Relaxed structures from a DFT study of C on As's site at the As core of the 30° Shockley partial in GaAs (F-43m)

They can include metastable forms and reference structures, such as a clean host or a free molecule. Learned potentials proposed many of the starting structures, and made any amorphous part.

The defect in the dipole's cell (As287CGa288, charge -3), relaxed in r2SCAN:
576
Lattice="21.4436 -19.6645 0.9696 20.3312 19.6645 -0.8532 0 0 16.0337" pbc="T T T"
As 12.495 9.399 -0.358
Ga 28.741 10.262 -0.285
As 17.172 6.088 -0.183
As 24.154 6.128 -0.152
Ga 19.49 6.916 -0.151
Ga 26.46 6.953 -0.205
As 19.481 9.378 -0.162
As 26.441 9.405 -0.208
Ga 14.826 10.208 -0.232
Ga 21.799 10.201 -0.155
As 14.853 12.672 -0.204
Ga 17.202 3.616 -0.119
Ga 24.212 3.674 -0.099
As 21.808 12.658 -0.118
Ga 17.184 13.485 -0.13
Ga 24.123 13.483 -0.143
As 24.152 15.934 -0.064
As 17.245 15.941 -0.043
Ga 19.576 16.775 -0.014
C 12.951 -0.465 0.141
Ga 14.82 0.25 0.052
Ga 26.855 -2.861 0.237
Ga 12.989 -2.509 0.245
As 29.296 -6.943 0.406
As 31.641 -3.585 0.396
Ga 10.771 -6.228 0.452
Ga 31.623 -6.07 0.498
As 10.846 -3.818 0.462
As 8.425 -6.968 0.601
Ga 6.129 -2.896 0.741
Ga 33.998 -2.805 0.863
As 6.197 -0.434 0.941
Ga 3.949 0.421 0.993
As 41.192 -0.424 1.103
Ga 38.915 0.416 1.162
As 4.239 2.872 1.225
As 34.159 -0.361 1.28
Ga 6.619 3.644 1.317
As 6.653 6.115 1.396
Ga 34.488 3.755 1.507
As 34.527 6.197 1.536
Ga 9.002 6.899 1.568
Ga 11.329 10.245 1.62
As 11.454 2.705 1.664
As 32.187 3 1.675
As 13.687 6.113 1.722
Ga 29.908 7.008 1.67
As 29.898 9.444 1.692
As 9.657 -0.636 1.812
Ga 11.977 0.222 1.779
Ga 13.727 3.646 1.782
Ga 27.673 3.684 1.85
As 27.621 6.14 1.791
Ga 16.008 6.929 1.803
As 15.999 9.391 1.784
As 22.964 9.39 1.844
Ga 18.321 10.206 1.839
Ga 25.275 10.213 1.805
As 25.277 12.66 1.84
As 18.422 2.847 1.903
As 25.377 2.856 1.91
Ga 20.728 3.663 1.915
As 20.675 6.118 1.86
Ga 22.986 6.937 1.851
As 18.338 12.665 1.876
Ga 20.659 13.485 1.896
As 16.243 -0.425 2.018
As 23.208 -0.422 2.048
As 30.037 -0.406 1.954
Ga 18.531 0.394 2.02
Ga 25.507 0.402 2.01
As 20.704 15.94 1.98
Ga 23.024 16.774 1.963
As 18.727 -16.784 2.213
Ga 21.046 -15.958 2.186
As 21.038 -3.686 2.187
As 14.097 -3.642 2.204
Ga 16.395 -2.863 2.204
Ga 23.347 -2.874 2.191
As 21.109 -13.501 2.257
Ga 16.499 -12.658 2.312
Ga 23.435 -12.689 2.274
As 16.501 -10.208 2.331
As 23.453 -10.231 2.296
Ga 18.812 -9.399 2.29
Ga 25.782 -9.425 2.348
As 25.769 -6.964 2.313
As 18.787 -6.949 2.269
Ga 14.152 -6.097 2.302
Ga 21.098 -6.138 2.258
As 28.049 -3.682 2.286
Ga 30.369 -2.821 2.322
Ga 11.892 -9.447 2.441
As 11.891 -7.022 2.447
Ga 28.094 -6.141 2.383
Ga 9.602 -3.022 2.405
Ga 32.164 0.659 2.377
As 30.455 -10.277 2.491
As 32.792 -6.938 2.538
Ga 7.253 -6.175 2.624
As 7.273 -3.742 2.695
Ga 35.133 -6.152 2.759
As 35.187 -3.692 2.846
Ga 37.544 -2.889 2.942
Ga 7.554 0.331 2.908
As 2.794 -0.426 2.966
Ga 0.527 0.419 3.029
As 37.78 -0.434 3.154
Ga 35.501 0.37 3.25
As 7.83 2.78 3.309
As 35.614 2.861 3.463
Ga 10.222 3.503 3.613
As 10.182 6.019 3.589
Ga 33.38 7.008 3.562
Ga 31.081 3.857 3.69
As 31.05 6.272 3.68
Ga 12.493 6.913 3.7
As 12.495 9.396 3.651
Ga 28.739 10.241 3.718
As 14.935 2.835 3.833
As 28.838 2.866 3.842
As 17.191 6.122 3.824
Ga 26.46 6.955 3.8
As 19.491 9.392 3.845
As 26.435 9.403 3.798
Ga 14.825 10.212 3.776
As 14.846 12.679 3.807
As 21.905 2.851 3.931
Ga 17.238 3.663 3.888
Ga 24.207 3.67 3.908
As 24.155 6.124 3.854
Ga 19.507 6.935 3.857
Ga 21.807 10.212 3.852
As 21.818 12.666 3.887
Ga 17.179 13.487 3.884
Ga 24.133 13.493 3.859
As 24.176 15.942 3.931
As 12.854 -0.439 4.039
As 19.723 -0.416 4.045
Ga 15.126 0.373 4.032
Ga 22.023 0.397 4.034
Ga 28.906 0.384 3.979
As 17.233 15.944 3.978
Ga 19.565 16.776 4.001
As 26.621 -0.422 4.057
As 22.188 -16.784 4.182
Ga 17.578 -15.958 4.236
Ga 24.532 -15.965 4.205
As 17.568 -3.686 4.208
As 24.528 -3.694 4.221
Ga 12.977 -2.881 4.239
Ga 19.862 -2.865 4.179
As 17.64 -13.498 4.3
As 24.593 -13.506 4.28
Ga 19.954 -12.682 4.27
As 19.966 -10.225 4.293
Ga 15.342 -9.376 4.338
Ga 22.285 -9.413 4.296
As 22.266 -6.958 4.273
As 15.312 -6.926 4.312
Ga 17.622 -6.131 4.273
Ga 24.586 -6.149 4.3
Ga 26.844 -2.868 4.255
Ga 26.939 -12.717 4.361
As 13.048 -10.223 4.436
As 26.959 -10.245 4.366
As 29.3 -6.945 4.414
Ga 10.722 -6.188 4.44
As 10.709 -3.766 4.437
As 31.656 -3.585 4.402
Ga 29.293 -9.425 4.469
Ga 31.628 -6.072 4.504
As 8.406 -6.987 4.603
Ga 6.156 -2.867 4.733
Ga 34.037 -2.844 4.857
As 6.286 -0.42 4.903
Ga 4.016 0.401 4.947
Ga 32.248 0.655 4.862
As 41.15 -0.422 5.139
Ga 38.866 0.416 5.209
As 4.255 2.859 5.222
As 34.37 -0.428 5.28
Ga 6.643 3.603 5.32
As 6.664 6.088 5.394
Ga 34.508 3.762 5.487
As 34.534 6.202 5.544
As 32.225 2.981 5.639
Ga 9.009 6.882 5.561
Ga 11.33 10.242 5.628
As 9.44 -0.585 5.679
As 11.43 2.768 5.714
As 13.689 6.112 5.732
Ga 29.902 7.021 5.711
As 29.892 9.455 5.715
Ga 13.734 3.642 5.805
Ga 27.663 3.69 5.828
As 27.616 6.145 5.799
Ga 16.01 6.934 5.812
As 16.001 9.395 5.792
Ga 18.325 10.208 5.846
Ga 25.275 10.216 5.814
As 25.275 12.663 5.847
As 30.235 -0.349 5.949
As 18.43 2.854 5.915
As 25.369 2.857 5.919
Ga 20.735 3.667 5.927
As 20.68 6.123 5.869
Ga 22.99 6.94 5.859
As 22.965 9.392 5.852
As 18.345 12.665 5.881
Ga 20.667 13.488 5.901
Ga 18.569 0.401 6.048
Ga 25.466 0.402 6.043
As 20.721 15.943 5.981
Ga 23.044 16.779 5.959
As 16.284 -0.418 6.07
As 23.175 -0.423 6.067
Ga 11.624 0.312 6.056
As 18.716 -16.783 6.226
Ga 21.04 -15.959 6.198
As 21.032 -3.685 6.2
Ga 16.396 -2.868 6.203
Ga 23.341 -2.874 6.203
As 21.107 -13.501 6.268
Ga 23.434 -12.686 6.284
Ga 16.503 -12.649 6.317
As 16.498 -10.199 6.338
As 23.455 -10.227 6.305
Ga 18.811 -9.398 6.302
As 25.778 -6.957 6.32
As 18.783 -6.949 6.282
Ga 14.155 -6.13 6.334
Ga 21.093 -6.137 6.268
As 14.106 -3.687 6.27
As 28.073 -3.664 6.291
Ga 30.397 -2.784 6.32
Ga 11.878 -9.417 6.45
Ga 25.786 -9.42 6.354
As 11.865 -6.984 6.442
Ga 28.106 -6.13 6.389
Ga 9.553 -2.868 6.442
As 30.459 -10.29 6.493
As 32.789 -6.94 6.549
Ga 7.248 -6.165 6.628
As 7.265 -3.735 6.7
Ga 35.129 -6.151 6.779
As 35.173 -3.689 6.881
As 2.846 -0.422 6.943
Ga 37.526 -2.878 6.963
Ga 7.625 0.311 7.002
Ga 0.574 0.416 7.018
As 37.702 -0.416 7.209
Ga 35.409 0.448 7.338
As 7.819 2.785 7.347
As 35.599 2.907 7.482
Ga 10.186 3.558 7.649
As 10.177 6.054 7.612
Ga 33.371 7.007 7.569
Ga 31.081 3.738 7.676
As 31.068 6.189 7.678
Ga 12.497 6.919 7.711
As 12.499 9.399 7.66
Ga 28.729 10.261 7.728
As 28.808 2.889 7.84
As 17.191 6.125 7.834
Ga 26.457 6.952 7.812
As 26.433 9.403 7.808
Ga 14.83 10.211 7.785
As 14.856 12.675 7.814
Ga 28.986 0.443 7.912
As 14.933 2.845 7.854
As 21.907 2.851 7.945
Ga 17.241 3.666 7.899
Ga 24.21 3.674 7.919
As 24.152 6.127 7.866
Ga 19.508 6.938 7.867
As 19.491 9.394 7.855
Ga 21.807 10.213 7.861
As 21.817 12.667 7.897
Ga 17.189 13.487 7.888
Ga 24.132 13.495 7.866
As 24.171 15.944 7.943
As 26.685 -0.41 8.033
As 17.253 15.943 7.975
Ga 19.587 16.776 8.004
As 12.819 -0.422 8.134
As 19.719 -0.416 8.081
Ga 15.094 0.39 8.052
Ga 22.014 0.397 8.062
As 22.201 -16.786 8.183
Ga 24.544 -15.969 8.199
As 17.554 -3.682 8.221
As 24.536 -3.687 8.226
Ga 19.855 -2.868 8.192
Ga 17.579 -15.949 8.251
As 17.637 -13.489 8.311
As 24.6 -13.509 8.282
Ga 19.955 -12.68 8.28
As 19.969 -10.224 8.302
Ga 22.288 -9.41 8.304
As 22.269 -6.954 8.279
As 15.307 -6.945 8.342
Ga 17.613 -6.132 8.285
Ga 24.591 -6.144 8.305
Ga 12.935 -2.867 8.271
Ga 26.855 -2.86 8.254
Ga 26.947 -12.722 8.354
As 13.03 -10.212 8.446
As 26.961 -10.249 8.368
Ga 15.337 -9.391 8.356
As 29.299 -6.952 8.421
Ga 10.707 -6.156 8.449
As 10.67 -3.734 8.446
As 31.641 -3.588 8.413
Ga 29.297 -9.435 8.473
Ga 31.624 -6.073 8.514
As 8.398 -6.973 8.61
Ga 6.151 -2.874 8.742
Ga 33.998 -2.807 8.881
As 6.268 -0.42 8.934
Ga 4.006 0.409 8.961
As 41.211 -0.424 9.135
Ga 38.929 0.414 9.188
As 4.251 2.867 9.232
As 34.159 -0.363 9.3
Ga 6.63 3.64 9.322
As 6.657 6.114 9.406
Ga 34.489 3.756 9.524
As 34.527 6.198 9.553
Ga 9.006 6.893 9.588
Ga 11.332 10.243 9.638
As 11.424 2.775 9.734
As 32.188 3.002 9.692
As 13.687 6.113 9.745
Ga 29.907 7.015 9.687
As 29.891 9.453 9.707
As 9.441 -0.556 9.803
Ga 13.727 3.644 9.831
As 27.621 6.143 9.807
Ga 16.008 6.934 9.824
As 16.001 9.397 9.803
Ga 25.273 10.215 9.823
As 18.421 2.852 9.927
As 25.376 2.857 9.928
Ga 20.729 3.665 9.937
Ga 27.673 3.686 9.867
As 20.676 6.12 9.879
Ga 22.986 6.938 9.871
As 22.963 9.391 9.861
Ga 18.325 10.211 9.857
As 18.345 12.67 9.894
As 25.271 12.662 9.855
Ga 20.668 13.491 9.912
As 30.037 -0.407 9.969
Ga 25.503 0.403 10.029
As 20.724 15.947 9.997
Ga 23.051 16.781 9.975
As 16.237 -0.414 10.1
As 23.202 -0.42 10.071
Ga 18.534 0.398 10.073
As 18.732 -16.784 10.228
Ga 21.052 -15.961 10.2
As 21.038 -3.684 10.206
Ga 16.379 -2.863 10.217
Ga 23.347 -2.872 10.209
Ga 11.614 0.331 10.179
As 21.114 -13.504 10.273
Ga 16.498 -12.652 10.332
Ga 23.44 -12.691 10.287
As 23.455 -10.232 10.311
Ga 18.811 -9.399 10.308
As 25.77 -6.965 10.325
As 18.785 -6.949 10.288
Ga 21.096 -6.137 10.275
As 14.085 -3.679 10.289
As 28.05 -3.684 10.301
Ga 30.369 -2.821 10.337
As 16.497 -10.2 10.354
Ga 25.784 -9.426 10.357
Ga 14.142 -6.122 10.352
Ga 28.096 -6.144 10.396
Ga 32.164 0.66 10.392
As 30.459 -10.282 10.51
Ga 11.866 -9.386 10.462
As 11.838 -6.941 10.468
Ga 9.537 -2.852 10.475
As 32.794 -6.939 10.555
Ga 7.245 -6.173 10.639
As 7.264 -3.744 10.708
Ga 35.135 -6.152 10.777
As 35.19 -3.692 10.863
Ga 37.548 -2.89 10.959
As 2.876 -0.418 10.983
Ga 7.575 0.368 10.976
Ga 0.585 0.413 11.051
As 37.784 -0.435 11.173
Ga 35.503 0.369 11.267
As 7.801 2.819 11.351
As 35.618 2.858 11.477
As 10.175 6.034 11.636
Ga 33.376 7.018 11.569
Ga 10.194 3.523 11.689
Ga 31.081 3.859 11.706
As 31.05 6.275 11.695
Ga 12.491 6.913 11.725
As 12.496 9.396 11.67
Ga 28.74 10.242 11.737
As 17.184 6.116 11.844
Ga 26.46 6.956 11.818
As 26.434 9.405 11.816
Ga 14.825 10.212 11.796
As 14.849 12.68 11.826
As 14.917 2.832 11.875
As 28.839 2.868 11.858
Ga 17.227 3.656 11.913
Ga 24.207 3.669 11.926
As 24.155 6.124 11.873
Ga 19.502 6.932 11.876
As 19.489 9.39 11.863
Ga 21.806 10.211 11.87
As 21.82 12.667 11.906
Ga 17.182 13.487 11.901
Ga 24.138 13.493 11.879
Ga 28.907 0.385 11.994
As 21.905 2.85 11.952
As 17.24 15.945 11.995
As 24.182 15.947 11.959
Ga 19.574 16.776 12.016
As 19.714 -0.416 12.09
As 26.624 -0.423 12.071
Ga 15.051 0.372 12.112
Ga 22.017 0.396 12.063
As 22.199 -16.786 12.196
Ga 24.54 -15.969 12.208
As 17.562 -3.683 12.22
As 24.53 -3.696 12.236
Ga 19.859 -2.866 12.196
Ga 17.582 -15.96 12.25
As 17.643 -13.5 12.315
As 24.598 -13.508 12.294
Ga 19.958 -12.684 12.285
As 19.97 -10.227 12.308
Ga 22.288 -9.415 12.31
As 22.269 -6.96 12.287
Ga 24.589 -6.151 12.314
Ga 17.618 -6.128 12.289
Ga 12.948 -2.865 12.315
Ga 26.846 -2.869 12.269
As 12.75 -0.431 12.286
Ga 26.938 -12.704 12.364
As 13.041 -10.209 12.436
As 26.958 -10.236 12.377
Ga 15.339 -9.37 12.368
As 15.305 -6.919 12.36
As 29.3 -6.941 12.428
As 31.656 -3.584 12.417
Ga 29.294 -9.421 12.482
Ga 10.679 -6.107 12.493
Ga 31.629 -6.07 12.519
As 10.639 -3.654 12.513
As 8.393 -6.983 12.623
Ga 6.176 -2.9 12.757
Ga 34.037 -2.844 12.873
As 6.366 -0.441 12.949
Ga 32.247 0.656 12.876
Ga 4.075 0.41 12.997
As 41.17 -0.422 13.149
Ga 38.88 0.415 13.221
As 4.256 2.872 13.242
As 34.368 -0.428 13.294
Ga 6.617 3.672 13.326
As 6.654 6.136 13.413
Ga 34.509 3.761 13.497
As 34.535 6.2 13.548
Ga 9.002 6.912 13.589
Ga 11.33 10.249 13.646
As 32.225 2.981 13.654
Ga 29.903 7.021 13.728
As 29.895 9.456 13.732
As 11.419 2.646 13.784
Ga 27.665 3.69 13.845
As 13.673 6.091 13.754
As 27.618 6.146 13.816
Ga 15.996 6.916 13.834
As 15.995 9.383 13.81
Ga 25.272 10.206 13.834
As 18.421 2.846 13.934
As 25.371 2.856 13.935
Ga 13.692 3.615 13.852
Ga 20.728 3.661 13.946
As 20.674 6.116 13.887
Ga 22.985 6.934 13.877
As 22.961 9.386 13.87
Ga 18.32 10.201 13.865
As 18.343 12.66 13.9
As 25.267 12.652 13.872
Ga 20.665 13.485 13.919
As 30.235 -0.349 13.964
As 20.719 15.941 14.001
Ga 23.042 16.779 13.982
As 16.224 -0.416 14.136
As 23.185 -0.425 14.083
Ga 18.522 0.395 14.085
Ga 25.472 0.401 14.059
As 18.722 -16.784 14.241
Ga 21.046 -15.961 14.211
As 21.035 -3.688 14.213
Ga 16.389 -2.858 14.208
Ga 23.343 -2.877 14.218
As 21.11 -13.503 14.283
Ga 16.506 -12.654 14.331
Ga 23.437 -12.688 14.297
As 23.457 -10.228 14.32
Ga 18.814 -9.398 14.315
As 25.778 -6.956 14.336
As 18.787 -6.949 14.294
Ga 21.097 -6.139 14.281
As 28.073 -3.663 14.307
As 14.091 -3.634 14.337
Ga 30.398 -2.784 14.336
As 16.503 -10.206 14.353
Ga 25.786 -9.419 14.37
As 11.87 -6.987 14.439
Ga 14.144 -6.089 14.379
Ga 28.106 -6.128 14.405
As 30.456 -10.269 14.515
Ga 11.882 -9.421 14.452
As 32.79 -6.935 14.566
Ga 9.547 -2.997 14.649
Ga 11.864 0.2 14.578
Ga 7.243 -6.198 14.657
As 7.241 -3.769 14.745
Ga 35.129 -6.149 14.795
As 35.173 -3.688 14.897
Ga 37.525 -2.877 14.976
As 2.862 -0.42 14.969
Ga 0.581 0.416 15.032
Ga 7.397 0.412 15.037
As 37.699 -0.414 15.215
As 9.577 -0.624 15.323
Ga 35.406 0.45 15.349
As 7.786 2.843 15.344
As 35.598 2.91 15.496
As 10.166 6.056 15.628
Ga 33.377 6.994 15.575
Ga 10.203 3.561 15.662
Ga 31.081 3.735 15.692
As 31.07 6.186 15.693
Ga 12.49 6.918 15.726
Ga 28.99 0.442 15.929
As 14.896 2.758 15.867
As 28.809 2.888 15.856
As 26.69 -0.411 16.049
As 21.91 2.85 15.959
As 19.73 -0.422 16.084
Ga 22.021 0.396 16.072
As 22.198 -16.785 16.203
Ga 24.537 -15.967 16.221
As 17.558 -3.681 16.229
As 24.537 -3.689 16.243
Ga 19.855 -2.873 16.203
Ga 17.581 -15.952 16.265
As 17.639 -13.493 16.325
As 24.596 -13.507 16.302
Ga 19.955 -12.681 16.294
As 19.971 -10.224 16.317
Ga 22.289 -9.411 16.32
As 22.271 -6.955 16.295
As 15.32 -6.949 16.349
Ga 17.622 -6.126 16.295
Ga 24.592 -6.146 16.323
Ga 26.937 -12.709 16.381
As 13.039 -10.23 16.444
As 26.957 -10.24 16.391
Ga 15.341 -9.396 16.367
Ga 29.292 -9.422 16.494
